Relaxed crystal structures

As4O6 (Fd-3m), relaxed in r2SCAN:
{"group": "Fd-3m", "origin": 2, "cell": {"a": 11.218}, "sites": [["As", "32e", 0.7731, 0.7731, 0.7731], ["O", "48f", 0.9526, 0.125, 0.125]]}

BiScO3 (C2/c), relaxed in r2SCAN:
{"group": "C2/c", "cell": {"a": 9.889, "b": 5.834, "c": 10.063, "beta": 108.47}, "sites": [["Bi", "8f", 0.1354, 0.1826, 0.6337], ["Sc", "4c", 0.25, 0.25, 0], ["Sc", "4e", 0, 0.2479, 0.25], ["O", "8f", 0.0809, 0.182, 0.082], ["O", "8f", 0.1474, 0.0317, 0.8344], ["O", "8f", 0.1602, 0.4642, 0.3673]]}

KScO2 (R-3m), relaxed in r2SCAN:
{"group": "R-3m", "cell": {"a": 3.213, "c": 18.314}, "sites": [["K", "3a", 0, 0, 0], ["Sc", "3b", 0, 0, 0.5], ["O", "6c", 0, 0, 0.226]]}

LiScO2 (R-3m), relaxed in r2SCAN:
{"group": "R-3m", "cell": {"a": 3.096, "c": 14.636}, "sites": [["Li", "3a", 0, 0, 0], ["Sc", "3b", 0, 0, 0.5], ["O", "6c", 0, 0, 0.2433]]}
